Relaxed point defects in Hf4ZrC5 (I4/m)

Each is one defect in a periodic cell, named by the atoms that it adds and removes. Nearby atoms may have rearranged, and its site needn't be the most stable one. Unless it was free, the lattice is the bulk crystal's, which may come from another functional.

Pb in place of one Hf atom (C40Hf31PbZr8), relaxed in r2SCAN:
80
Lattice="-7.3598 7.3598 0 7.3598 0 9.3088 14.7197 14.7197 18.6176" pbc="T T T"
C -1.454 4.419 2.323
Hf -5.148 8.09 2.338
Hf 1.47 2.942 4.665
C 0.741 5.145 4.659
C -2.221 6.618 4.655
Hf -2.943 8.829 4.656
C 4.416 1.457 6.974
Zr 3.678 3.68 6.981
Hf 0.738 5.151 6.981
C 2.941 5.897 6.974
C 0.002 7.368 6.986
Hf 2.212 8.09 6.97
Hf -0.747 9.568 6.97
C -1.454 11.779 6.986
C 6.532 2.197 9.309
Hf 5.878 4.421 9.309
Hf 2.944 5.882 9.309
C 5.14 6.618 9.309
C 2.251 8.019 9.309
Hf 4.431 8.825 9.309
Pb 1.474 10.3 9.309
C 0.717 12.577 9.309
Hf 8.095 5.158 11.647
Hf 5.151 6.621 11.639
C 7.357 7.363 11.643
C 4.415 8.82 11.631
Hf 6.623 9.569 11.636
Zr 3.684 11.04 11.641
C 5.905 11.784 11.643
C 2.937 13.254 11.631
Hf 2.209 15.458 11.637
C 8.816 2.938 11.733
Hf 10.303 5.889 13.965
Zr 7.358 7.36 13.961
C 9.581 8.095 13.959
C 6.612 9.58 13.958
Hf 8.83 10.302 13.953
C 3.686 11.04 13.966
Hf 5.888 11.779 13.959
C 8.1 12.505 13.959
C 5.139 13.978 13.963
Zr 7.358 14.72 13.966
Hf 4.417 16.189 13.961
C 8.816 10.298 16.193
Hf 12.511 6.621 16.288
C 11.775 8.82 16.295
Zr 11.044 11.04 16.286
Hf 8.095 12.517 16.279
C 10.297 13.254 16.295
C 7.357 14.723 16.284
Hf 9.568 15.458 16.289
Hf 6.623 16.929 16.29
C 5.905 19.143 16.283
Zr 14.718 7.365 18.618
C 13.982 9.58 18.618
C 11.133 11.067 18.618
Hf 13.259 11.782 18.618
Hf 10.309 13.261 18.618
C 12.5 13.98 18.618
Zr 14.717 14.718 18.618
C 9.579 15.46 18.618
Hf 11.769 16.187 18.618
Hf 8.83 17.662 18.618
C 11.038 18.398 18.618
C 8.104 19.86 18.618
C 16.178 10.299 20.938
Hf 15.457 12.51 20.945
Hf 12.511 13.982 20.947
C 14.722 14.728 20.941
Zr 11.038 18.399 20.946
C 11.776 16.176 20.953
Hf 13.973 16.928 20.956
C 10.301 20.617 20.953
Hf 17.663 13.249 23.27
C 16.941 15.454 23.277
C 13.972 16.94 23.277
C 11.046 18.4 23.269
Hf 13.247 19.139 23.276
Hf 19.87 13.982 25.597
C 16.178 17.659 25.606

Pb in place of one Zr atom (C40Hf32PbZr7), relaxed in r2SCAN:
80
Lattice="-7.3598 7.3598 0 7.3598 0 9.3088 14.7197 14.7197 18.6176" pbc="T T T"
C -1.458 4.427 2.335
Hf -5.14 8.101 2.335
Hf 1.475 2.943 4.657
C 0.744 5.136 4.654
C -2.222 6.62 4.653
Hf -2.938 8.834 4.654
C 0.003 7.361 6.91
C 4.43 1.458 6.988
Zr 3.683 3.682 6.981
Hf 0.743 5.145 6.977
C 2.936 5.905 6.988
Hf 2.22 8.101 6.977
Hf -0.736 9.578 6.977
C -1.458 11.786 6.976
C 6.599 2.296 9.31
C 3.683 3.682 9.31
Hf 5.89 4.426 9.31
Hf 2.953 5.888 9.31
C 5.144 6.622 9.31
Pb 0.003 7.362 9.31
C 2.297 8.125 9.31
Hf 4.427 8.835 9.31
Hf 1.478 10.311 9.31
C 0.743 12.502 9.31
C 8.819 2.934 11.632
Hf 8.1 5.154 11.638
Hf 5.155 6.624 11.638
C 7.363 7.362 11.634
C 4.428 8.822 11.644
Hf 6.626 9.569 11.638
Zr 3.683 11.041 11.639
C 5.906 11.789 11.632
C 2.938 13.261 11.644
Hf 2.211 15.459 11.638
Hf 10.305 5.889 13.962
Zr 7.363 7.362 13.962
C 9.589 8.103 13.962
C 6.622 9.587 13.962
Hf 8.835 10.303 13.962
C 3.683 11.041 13.964
Hf 5.891 11.78 13.966
C 8.104 12.496 13.966
C 5.138 13.98 13.966
Zr 7.363 14.721 13.967
Hf 4.421 16.193 13.966
Hf 12.515 6.624 16.29
C 11.788 8.822 16.284
C 8.819 10.294 16.297
Zr 11.043 11.041 16.29
Hf 8.1 12.514 16.291
C 10.298 13.261 16.284
C 7.363 14.721 16.295
Hf 9.571 15.459 16.291
Hf 6.625 16.929 16.29
C 5.906 19.148 16.297
C 13.983 9.581 18.619
C 11.043 11.041 18.619
Hf 13.249 11.772 18.619
Hf 10.299 13.248 18.619
C 12.429 13.958 18.619
Zr 7.363 14.721 18.619
C 9.583 15.462 18.619
Hf 11.773 16.195 18.619
Hf 8.836 17.657 18.619
C 8.127 19.787 18.619
C 11.79 16.178 20.941
Zr 11.043 18.401 20.947
C 10.295 20.625 20.94
C 16.184 10.297 20.953
Hf 15.462 12.505 20.952
Hf 12.506 13.982 20.952
C 14.723 14.721 21.019
Hf 13.983 16.938 20.952
Hf 17.664 13.249 23.275
C 16.948 15.463 23.275
C 13.981 16.947 23.275
C 11.043 18.401 23.273
Hf 13.251 19.14 23.271
Hf 19.866 13.982 25.595
C 16.183 17.657 25.593

Pb in place of one C atom (C39Hf32PbZr8), relaxed in r2SCAN:
80
Lattice="-7.3598 7.3598 0 7.3598 0 9.3088 14.7197 14.7197 18.6176" pbc="T T T"
C -1.474 4.415 2.349
Hf -5.134 8.075 2.362
Hf 1.478 2.914 4.676
C 3.682 3.678 4.657
C 0.741 5.138 4.711
C -2.222 6.622 4.659
Zr -0.008 7.391 4.677
Hf -2.942 8.831 4.654
Zr 3.657 3.664 6.948
Hf 2.225 8.075 6.946
C 4.422 1.46 6.974
Hf 0.737 5.15 6.998
C 2.934 5.901 6.977
C -0.001 7.355 6.978
Hf -0.739 9.577 6.983
C -1.474 11.774 6.96
C 6.611 2.194 9.309
Hf 5.626 4.341 9.309
Hf 2.925 5.883 9.309
C 5.109 6.624 9.309
C 2.24 8.047 9.309
Hf 4.42 8.83 9.309
Hf 1.558 10.036 9.309
Pb 0.74 12.494 9.309
Hf 5.157 6.622 11.636
C 4.421 8.819 11.643
Zr 3.672 11.04 11.634
C 5.905 11.78 11.64
Hf 2.21 15.451 11.636
C 8.826 2.923 11.656
C 7.354 7.372 11.658
Hf 6.607 9.591 11.67
C 2.954 13.269 11.657
Hf 8.096 5.154 11.916
Hf 8.838 10.273 13.942
Hf 5.858 11.77 13.941
C 8.101 12.498 13.907
Hf 10.332 5.897 13.985
C 9.584 8.103 13.967
C 6.616 9.58 13.959
C 5.138 13.982 13.959
Hf 4.418 16.191 13.964
Hf 8.096 12.514 16.011
Hf 12.517 6.622 16.29
C 11.781 8.819 16.284
C 8.826 10.283 16.27
Zr 11.032 11.04 16.293
C 10.314 13.269 16.269
C 7.354 14.732 16.268
Hf 9.57 15.451 16.29
Hf 6.607 16.951 16.256
C 5.905 19.14 16.287
Zr 14.642 7.608 18.618
C 13.963 9.629 18.618
C 11.069 11.03 18.618
Hf 13.262 11.784 18.618
Hf 10.556 13.338 18.618
C 12.551 13.996 18.618
C 9.592 15.487 18.618
Hf 11.78 16.193 18.618
Hf 8.826 17.676 18.618
C 10.988 18.384 18.618
C 8.101 19.858 18.618
Zr 7.366 22.064 18.618
C 16.179 10.302 20.949
Hf 15.457 12.51 20.928
C 14.718 14.714 20.948
Hf 13.981 16.936 20.943
C 10.294 20.621 20.949
Hf 12.533 13.997 20.979
C 11.781 16.18 20.952
Zr 11.016 18.384 20.978
Hf 17.692 13.257 23.25
Zr 14.712 14.751 23.249
C 16.944 15.463 23.268
C 13.976 16.94 23.276
C 11.042 18.398 23.27
Hf 13.218 19.13 23.295
Hf 19.893 13.997 25.565
C 16.179 17.662 25.595
